Relaxed surfaces of ZrSb (P213)

Miller indices refer to the conventional cell with roughly a = 5.7 Å. A slab's termination, or an adsorbate's site, needn't be the most stable one. Unless it was free, the lattice is the bulk crystal's, which may come from another functional.

A (201) slab (16 Sb and 16 Zr atoms), relaxed in RPBE:
32
Lattice="5.7189 0 0 0 12.788 0 0 0 23.4755" pbc="T T F"
Sb 3.599 4.53 7.352
Sb 2.134 1.176 7.693
Sb 0.657 8.28 7.828
Zr 2.133 10.886 7.768
Sb 5.014 11.771 7.82
Zr 3.581 7.358 8.002
Zr 4.965 2.067 8.346
Zr 0.707 5.365 8.255
Zr 2.276 3.009 10.048
Sb 3.421 9.536 10.075
Zr 3.372 12.582 10.224
Sb 2.423 6.124 10.486
Zr 0.603 10.498 10.482
Sb 5.183 4.037 10.581
Sb 0.451 0.693 10.837
Zr 5.233 7.204 10.773
Sb 3.311 1.864 12.639
Zr 2.373 8.142 12.703
Sb 2.323 11.308 12.895
Zr 3.463 4.848 12.993
Sb 5.282 9.221 12.989
Zr 0.513 2.764 13.251
Sb 0.562 5.81 13.4
Zr 5.135 12.337 13.428
Zr 2.106 0.491 15.129
Zr 3.567 9.981 15.22
Zr 0.721 7.988 15.473
Sb 3.516 7.065 15.647
Sb 2.155 3.575 15.655
Zr 4.993 4.46 15.708
Sb 4.994 1.381 15.782
Sb 0.74 10.815 16.124

A (201) slab with O added as an adsorbate (1 O, 32 Sb and 32 Zr atoms), relaxed in RPBE with the first 32 atoms held:
65
Lattice="11.4379 0 0 0 12.788 0 0 0 23.4755" pbc="T T F"
Sb 3.599 4.53 6.102
Sb 9.318 4.53 6.102
Sb 2.134 1.176 6.443
Sb 7.853 1.176 6.443
Zr 2.133 10.886 6.518
Zr 7.852 10.886 6.518
Sb 0.657 8.28 6.578
Sb 6.376 8.28 6.578
Sb 5.014 11.771 6.57
Sb 10.733 11.771 6.57
Zr 3.581 7.358 6.752
Zr 9.3 7.358 6.752
Zr 0.707 5.365 7.005
Zr 6.426 5.365 7.005
Zr 4.965 2.067 7.096
Zr 10.684 2.067 7.096
Zr 2.276 3.009 8.798
Zr 7.995 3.009 8.798
Sb 3.421 9.536 8.825
Sb 9.14 9.536 8.825
Zr 3.372 12.582 8.974
Zr 9.091 12.582 8.974
Sb 2.423 6.124 9.236
Sb 8.142 6.124 9.236
Zr 0.603 10.498 9.232
Zr 6.322 10.498 9.232
Sb 5.183 4.037 9.331
Sb 10.902 4.037 9.331
Zr 5.233 7.204 9.523
Zr 10.952 7.204 9.523
Sb 0.451 0.693 9.587
Sb 6.17 0.693 9.587
Sb 9.051 1.842 11.375
Sb 3.343 1.881 11.395
Zr 8.087 8.115 11.442
Zr 2.319 8.17 11.385
Sb 2.322 11.322 11.639
Zr 9.185 4.831 11.738
Zr 3.461 4.867 11.706
Sb 10.971 9.258 11.709
Sb 8.03 11.281 11.663
Sb 5.286 9.172 11.79
Zr 0.556 2.787 12.019
Zr 6.279 2.757 12.014
Sb 0.548 5.82 12.123
Sb 6.281 5.79 12.136
Zr 5.137 12.34 12.205
Zr 10.861 12.341 12.19
Zr 7.809 0.437 13.893
Zr 2.141 0.507 13.887
Sb 3.323 7.092 14.019
Zr 3.533 10.022 13.976
Zr 9.319 9.977 13.995
Zr 0.605 8.045 14.191
Sb 9.217 7.033 14.285
Sb 7.979 3.485 14.368
Sb 2.256 3.665 14.439
Sb 10.714 1.416 14.511
Sb 5.019 1.463 14.548
Zr 10.768 4.468 14.464
Zr 6.339 7.731 14.515
Zr 5.117 4.712 14.658
Sb 6.464 10.727 14.902
Sb 0.731 10.852 14.912
O 5.971 6.187 15.712

A (201) slab (32 Sb and 32 Zr atoms), relaxed in RPBE with the first 32 atoms held:
64
Lattice="11.4379 0 0 0 12.788 0 0 0 23.4755" pbc="T T F"
Sb 3.599 4.53 6.102
Sb 9.318 4.53 6.102
Sb 2.134 1.176 6.443
Sb 7.853 1.176 6.443
Zr 2.133 10.886 6.518
Zr 7.852 10.886 6.518
Sb 0.657 8.28 6.578
Sb 6.376 8.28 6.578
Sb 5.014 11.771 6.57
Sb 10.733 11.771 6.57
Zr 3.581 7.358 6.752
Zr 9.3 7.358 6.752
Zr 0.707 5.365 7.005
Zr 6.426 5.365 7.005
Zr 4.965 2.067 7.096
Zr 10.684 2.067 7.096
Zr 2.276 3.009 8.798
Zr 7.995 3.009 8.798
Sb 3.421 9.536 8.825
Sb 9.14 9.536 8.825
Zr 3.372 12.582 8.974
Zr 9.091 12.582 8.974
Sb 2.423 6.124 9.236
Sb 8.142 6.124 9.236
Zr 0.603 10.498 9.232
Zr 6.322 10.498 9.232
Sb 5.183 4.037 9.331
Sb 10.902 4.037 9.331
Zr 5.233 7.204 9.523
Zr 10.952 7.204 9.523
Sb 0.451 0.693 9.587
Sb 6.17 0.693 9.587
Sb 3.311 1.861 11.384
Sb 9.03 1.861 11.384
Zr 2.373 8.142 11.452
Zr 8.093 8.143 11.452
Sb 2.325 11.306 11.643
Sb 8.042 11.308 11.643
Zr 3.463 4.842 11.741
Zr 9.182 4.843 11.741
Sb 5.283 9.219 11.741
Sb 11.002 9.218 11.739
Zr 0.511 2.762 12.001
Zr 6.23 2.762 12
Sb 0.562 5.812 12.149
Sb 6.279 5.814 12.147
Zr 5.138 12.336 12.176
Zr 10.857 12.333 12.174
Zr 2.109 0.494 13.873
Zr 7.829 0.496 13.874
Zr 3.569 9.984 13.972
Zr 9.288 9.985 13.97
Zr 0.731 7.99 14.228
Zr 6.453 7.99 14.228
Sb 2.149 3.58 14.407
Sb 7.866 3.58 14.408
Sb 3.526 7.07 14.405
Sb 9.244 7.07 14.406
Sb 4.996 1.376 14.533
Sb 10.718 1.371 14.532
Zr 4.987 4.458 14.45
Zr 10.705 4.454 14.452
Sb 0.747 10.818 14.873
Sb 6.462 10.82 14.871
